Relaxed point defects in InAs (P63mc)

Each is one defect in a periodic cell, named by the atoms that it adds and removes. Nearby atoms may have rearranged, and its site needn't be the most stable one. Unless it was free, the lattice is the bulk crystal's, which may come from another functional.

One interstitial In atom (As28In29, charge +3), relaxed in r2SCAN+rVV10:
57
Lattice="-8.5905 -7.4396 0 -10.7382 3.7198 0 0 0 -14.0792" pbc="T T T"
In -10.726 -3.733 -14.068
In -12.879 -0.016 -14.073
In -8.582 -0.008 -14.07
In -17.184 -2.449 -12.315
As -12.833 0.03 -11.454
As -4.304 0.031 -11.47
As -15.023 -3.739 -11.431
As -10.777 -3.673 -11.448
As -6.448 -3.661 -11.415
As -8.608 -0.059 -11.449
As -0.014 -0.013 -11.427
In -2.273 -1.274 -10.457
In -10.744 -1.224 -10.473
In -12.774 -4.994 -10.442
In -8.698 -4.864 -10.414
In -14.922 -1.153 -10.426
In -6.431 -1.076 -10.444
In -8.59 2.344 -10.427
As -12.897 -4.944 -7.851
As -10.743 -1.224 -7.87
As -6.444 -1.228 -7.852
As -2.155 -1.223 -7.861
As -8.604 -4.946 -7.823
As -15.034 -1.224 -7.834
As -8.594 2.489 -7.835
In -15.043 -3.718 -6.997
In -10.758 -3.7 -6.993
In -6.453 -3.718 -7.002
In -12.88 0.002 -6.998
In -8.609 -0.007 -6.998
In -4.304 0.002 -6.989
In -0.012 -0.005 -7.002
As -15 -3.738 -4.367
As -10.741 -3.719 -4.384
As -6.437 -3.687 -4.371
As -12.879 0.001 -4.386
As -8.588 -0.013 -4.388
As -4.291 0 -4.379
As -0.024 -0.02 -4.371
In -17.181 -2.489 -3.706
In -10.754 -6.195 -3.532
In -12.871 -2.476 -3.52
In -8.612 -2.493 -3.529
In -4.273 -2.486 -3.53
In -10.731 1.204 -3.53
In -6.453 1.202 -3.538
As -10.769 -6.182 -0.893
As -17.18 -2.502 -0.897
As -12.84 -2.475 -0.883
As -8.632 -2.472 -0.891
As -4.238 -2.471 -0.889
As -10.731 1.163 -0.892
As -6.451 1.172 -0.9
In -14.909 -3.805 -0.099
In -6.433 -3.571 -0.101
In -0.118 -0.094 -0.094
In -4.29 0.003 -0.027

One interstitial In atom (As28In29, charge +1), relaxed in r2SCAN+rVV10:
57
Lattice="-8.5905 -7.4396 0 -10.7382 3.7198 0 0 0 -14.0792" pbc="T T T"
As -12.744 0.113 -11.558
As -8.559 -7.395 -11.47
As -6.433 -3.75 -11.458
As -15.092 -3.71 -11.463
As -10.902 -3.652 -11.54
As -8.543 -0.173 -11.532
As -4.279 0.009 -11.493
In -8.783 -4.822 -10.66
In -14.823 -1.124 -10.688
In -8.615 2.256 -10.662
In -12.962 -4.967 -10.584
In -6.361 -1.276 -10.584
In -10.732 -1.229 -10.556
In -2.12 -1.151 -10.587
In -17.18 -2.475 -9.341
As -12.881 -4.964 -7.956
As -14.963 -1.217 -7.961
As -6.419 -1.228 -7.955
As -2.166 -1.203 -7.955
As -8.645 -4.902 -7.929
As -10.768 -1.219 -7.932
As -8.599 2.401 -7.934
In -15.005 -3.763 -7.036
In -10.807 -3.677 -7.013
In -6.421 -3.684 -7.042
In -8.583 -0.09 -7.023
In -4.302 0.009 -7.04
In -0.037 -0.014 -7.032
In -12.858 0.06 -7.007
As -8.587 -7.433 -4.419
As -15.041 -3.728 -4.422
As -10.757 -3.72 -4.403
As -6.435 -3.728 -4.426
As -12.88 0.01 -4.395
As -8.577 -0.023 -4.405
As -4.29 -0.003 -4.421
In -10.719 1.233 -3.556
In -10.743 -6.216 -3.543
In -17.18 -2.491 -3.546
In -12.907 -2.488 -3.546
In -8.593 -2.515 -3.548
In -4.304 -2.485 -3.538
In -6.438 1.221 -3.541
As -10.741 -6.205 -0.905
As -17.184 -2.481 -0.912
As -12.923 -2.479 -0.913
As -8.593 -2.513 -0.916
As -4.308 -2.479 -0.901
As -6.444 1.237 -0.903
As -10.717 1.256 -0.922
In -10.764 -3.706 -0.091
In -12.867 0.022 -0.107
In -8.588 -0.023 -0.084
In -8.586 -7.422 -0.031
In -15.051 -3.723 -0.023
In -6.439 -3.723 -0.021
In -4.294 0.006 -0.041

One interstitial In atom (As28In29, charge +2, atomic moments summing to 0.6 μB), relaxed in r2SCAN+rVV10:
57
Lattice="-8.5905 -7.4396 0 -10.7382 3.7198 0 0 0 -14.0792" pbc="T T T"
As -10.916 -3.661 -11.552
As -8.543 -0.183 -11.551
As -12.734 0.121 -11.558
As -6.442 -3.758 -11.458
As -19.281 -3.682 -11.46
As -15.097 -3.695 -11.454
As -4.282 0.007 -11.495
In -8.794 -4.821 -10.686
In -14.821 -1.105 -10.711
In -8.602 2.237 -10.68
In -12.97 -4.976 -10.573
In -6.36 -1.275 -10.58
In -10.726 -1.238 -10.565
In -2.122 -1.146 -10.581
In -17.179 -2.478 -9.35
As -15.035 -1.23 -7.975
As -6.432 -1.197 -7.953
As -2.185 -1.227 -7.955
As -12.87 -4.971 -7.949
As -8.593 -4.936 -7.95
As -10.755 -1.234 -7.944
As -8.594 2.465 -7.946
In -14.981 -3.762 -7.003
In -10.794 -3.697 -7.016
In -6.441 -3.642 -7.007
In -8.599 -0.071 -7.022
In -12.855 0.036 -7.018
In -4.305 0.005 -7.013
In -0.065 -0.037 -7.003
As -8.589 -7.438 -4.404
As -15.037 -3.723 -4.404
As -10.733 -3.732 -4.407
As -6.435 -3.724 -4.407
As -12.896 -0.003 -4.41
As -8.58 0 -4.41
As -4.293 -0.005 -4.402
In -8.587 -2.499 -3.552
In -10.736 1.227 -3.558
In -10.744 -6.222 -3.53
In -17.183 -2.491 -3.546
In -12.891 -2.496 -3.549
In -4.303 -2.487 -3.525
In -6.436 1.23 -3.532
As -10.737 -6.21 -0.895
As -17.182 -2.479 -0.915
As -12.913 -2.482 -0.914
As -8.587 -2.501 -0.919
As -4.306 -2.481 -0.891
As -6.438 1.244 -0.896
As -10.725 1.26 -0.924
In -10.752 -3.709 -0.107
In -12.868 0.016 -0.112
In -8.589 -0.008 -0.107
In -8.577 -7.419 -0.037
In -15.051 -3.714 -0.03
In -6.44 -3.727 -0.034
In -4.293 0.005 -0.044

In in place of one As atom (As27In29, charge -2), relaxed in r2SCAN+rVV10:
56
Lattice="-8.5905 -7.4396 0 -10.7382 3.7198 0 0 0 -14.0792" pbc="T T T"
In -15.064 -3.72 -14.049
In -12.87 0.013 -14.031
In -8.56 -0.025 -14.049
In -4.275 0.035 -14.046
As -10.746 -3.721 -11.52
As -6.43 -3.722 -11.516
As -10.738 3.692 -11.534
As -15.061 -3.731 -11.425
As -12.876 -0.004 -11.414
As -8.569 -0.028 -11.423
As -4.285 0.015 -11.422
In -8.588 -4.976 -10.603
In -12.873 -4.921 -10.545
In -10.726 -1.268 -10.538
In -6.41 -1.268 -10.531
In -15.048 -1.226 -10.546
In -2.121 -1.22 -10.541
In -8.627 2.469 -10.541
As -12.973 -4.856 -7.912
In -8.592 -4.931 -7.916
As -14.98 -1.254 -7.911
As -2.184 -1.269 -7.908
As -10.728 -1.211 -7.905
As -6.327 -1.227 -7.9
As -8.681 2.401 -7.907
In -15.171 -3.743 -7.083
In -8.524 -0.077 -7.092
In -12.872 -0.017 -7.065
In -4.258 0.1 -7.09
In -10.79 -3.711 -7.013
In -6.389 -3.731 -7.025
In -0.059 -0.018 -7.011
As -15.057 -3.729 -4.433
As -10.789 -3.685 -4.355
As -6.372 -3.706 -4.365
As -12.875 -0.006 -4.426
As -8.561 -0.027 -4.439
As -4.277 0.021 -4.436
As -10.748 3.658 -4.357
In -10.733 -6.196 -3.529
In -17.198 -2.496 -3.537
In -12.942 -2.479 -3.502
In -8.575 -2.517 -3.548
In -4.251 -2.459 -3.508
In -10.716 1.171 -3.518
In -6.438 1.222 -3.534
As -10.732 -6.192 -0.888
As -17.189 -2.479 -0.894
As -12.944 -2.458 -0.869
As -8.577 -2.491 -0.899
As -4.241 -2.44 -0.873
As -10.71 1.178 -0.882
As -6.435 1.237 -0.88
In -10.735 3.682 -0.055
In -10.766 -3.686 -0.044
In -6.393 -3.694 -0.039

In in place of one As atom (As27In29, charge -1, atomic moments summing to 0.6 μB), relaxed in r2SCAN+rVV10:
56
Lattice="-8.5905 -7.4396 0 -10.7382 3.7198 0 0 0 -14.0792" pbc="T T T"
In -4.28 0.029 -14.051
In -15.053 -3.726 -14.047
In -12.877 0.008 -14.031
In -8.568 -0.016 -14.047
As -10.757 -3.726 -11.537
As -6.44 -3.729 -11.537
As -10.737 3.678 -11.542
As -15.049 -3.741 -11.421
As -12.895 -0.01 -11.41
As -8.583 -0.033 -11.423
As -4.293 0.001 -11.423
In -8.599 -4.98 -10.664
In -12.865 -4.937 -10.555
In -10.743 -1.277 -10.561
In -6.424 -1.281 -10.561
In -15.071 -1.234 -10.571
In -2.122 -1.225 -10.553
In -8.619 2.465 -10.557
In -8.599 -4.955 -7.972
As -12.837 -4.875 -7.914
As -15.083 -1.24 -7.923
As -6.37 -1.229 -7.918
As -2.131 -1.206 -7.911
As -10.792 -1.147 -7.922
As -8.572 2.408 -7.92
In -15.05 -3.741 -7.08
In -8.563 -0.055 -7.08
In -12.957 0.042 -7.072
In -4.254 0.079 -7.073
In -10.716 -3.583 -6.957
In -10.668 3.686 -6.989
In -6.403 -3.659 -6.907
As -15.049 -3.744 -4.437
As -12.892 -0.016 -4.437
As -8.57 -0.03 -4.437
As -4.291 0.008 -4.433
As -10.747 3.641 -4.355
As -10.786 -3.694 -4.33
As -6.403 -3.721 -4.296
In -10.737 -6.217 -3.536
In -17.196 -2.536 -3.526
In -12.955 -2.481 -3.498
In -8.6 -2.498 -3.507
In -4.245 -2.461 -3.5
In -10.731 1.152 -3.517
In -6.447 1.214 -3.524
As -10.736 -6.201 -0.897
As -17.182 -2.495 -0.89
As -12.941 -2.46 -0.873
As -8.584 -2.486 -0.877
As -4.25 -2.447 -0.871
As -10.722 1.174 -0.885
As -6.439 1.234 -0.876
In -10.77 -3.695 -0.062
In -6.402 -3.707 -0.062
In -10.738 3.678 -0.067

As in place of one In atom (As57In55, charge +2), relaxed in r2SCAN+rVV10:
112
Lattice="0 -14.8792 0 -15.0334 3.7198 0 -6.4429 -3.7198 -14.0792" pbc="T T T"
In -12.866 -14.897 -14.077
In -17.193 -7.43 -14.074
In -19.313 -3.697 -14.076
As -17.118 -14.898 -11.466
As -6.458 -11.119 -11.456
As -10.756 -3.736 -11.469
As -12.82 -14.878 -11.443
As -8.475 -14.94 -11.402
As -19.432 -11.217 -11.393
As -15.077 -11.153 -11.444
As -10.733 -11.186 -11.445
As -17.217 -7.464 -11.44
As -12.883 -7.467 -11.449
As -8.574 -7.393 -11.449
As -19.349 -3.665 -11.442
As -15.039 -3.747 -11.449
As -6.423 -3.594 -11.402
As -6.433 -16.113 -10.576
In -10.715 -8.677 -10.555
In -17.206 -4.954 -10.554
In -12.896 -4.99 -10.553
In -14.966 -1.268 -10.552
In -10.717 -16.181 -10.515
In -17.173 -12.456 -10.524
In -12.906 -12.395 -10.549
In -8.559 -12.366 -10.518
In -15.042 -8.673 -10.547
In -19.391 -8.641 -10.518
In -6.444 -8.638 -10.539
In -8.624 -4.922 -10.521
In -19.247 -1.196 -10.513
As -6.441 -16.114 -8.062
As -17.159 -12.408 -7.903
As -12.882 -12.402 -7.915
As -8.584 -12.369 -7.895
As -4.298 -12.368 -7.899
As -15.032 -8.675 -7.913
As -10.738 -8.675 -7.919
As -6.444 -8.666 -7.904
As -17.177 -4.952 -7.917
As -12.885 -4.961 -7.916
As -8.607 -4.965 -7.9
As -4.26 -4.963 -7.89
As -10.754 -1.259 -7.892
As -15.024 -1.245 -7.916
In -8.632 -14.852 -7.086
In -4.259 -14.85 -7.092
In -6.44 -3.76 -7.087
In -15.016 -11.147 -7.035
In -10.758 -11.143 -7.029
In -6.443 -11.131 -7
In -4.291 -7.453 -7.017
In -17.167 -7.42 -7.034
In -12.887 -7.436 -7.039
In -8.603 -7.45 -7.017
In -15.032 -3.72 -7.032
In -10.756 -3.736 -6.999
In -17.152 0 -7.003
In -12.904 0.008 -7.02
As -4.319 -14.897 -4.457
As -6.44 -3.692 -4.453
As -8.559 -0.02 -4.454
As -15.027 -11.162 -4.408
As -10.723 -11.159 -4.403
As -2.147 -11.158 -4.407
As -6.429 -11.149 -4.378
As -12.882 -7.446 -4.408
As -8.6 -7.428 -4.388
As -4.291 -7.442 -4.39
As -15.032 -3.722 -4.403
As -10.745 -3.733 -4.374
As -2.121 -3.716 -4.38
As -12.881 0.002 -4.392
In -2.159 -13.647 -3.575
In -10.719 1.232 -3.551
In -6.444 -13.636 -3.535
In -12.882 -9.922 -3.537
In -8.586 -9.91 -3.513
In -4.278 -9.92 -3.489
In -15.03 -6.204 -3.539
In -10.759 -6.212 -3.484
In -6.446 -6.184 -3.545
In -2.146 -6.201 -3.517
In -12.895 -2.475 -3.512
In -8.597 -2.486 -3.528
In -4.29 -2.486 -3.54
In -15.02 1.258 -3.489
As -2.168 -13.656 -0.915
As -12.851 -9.929 -0.886
As -8.562 -9.917 -0.872
As -15.029 -6.172 -0.887
As -6.445 -6.199 -0.893
As -2.154 -6.184 -0.874
As -12.89 -2.459 -0.869
As -8.595 -2.492 -0.884
As -4.305 -2.489 -0.896
As -10.719 1.229 -0.902
As -6.447 1.23 -0.892
As -4.264 -9.93 -0.828
As -10.761 -6.209 -0.822
As -15.028 1.274 -0.829
In -10.696 -11.176 -0.021
In -2.093 -11.193 -0.037
In -15.026 -11.095 -0.036
In -12.929 -7.464 -0.024
In -8.585 -7.44 0.001
In -4.294 -7.431 -0.001
In -0.004 -7.408 -0.007
In -6.447 -3.726 -0.001
In -2.151 -3.702 -0.003
In -8.586 -0.014 0.001
In -4.309 -0.016 -0.022
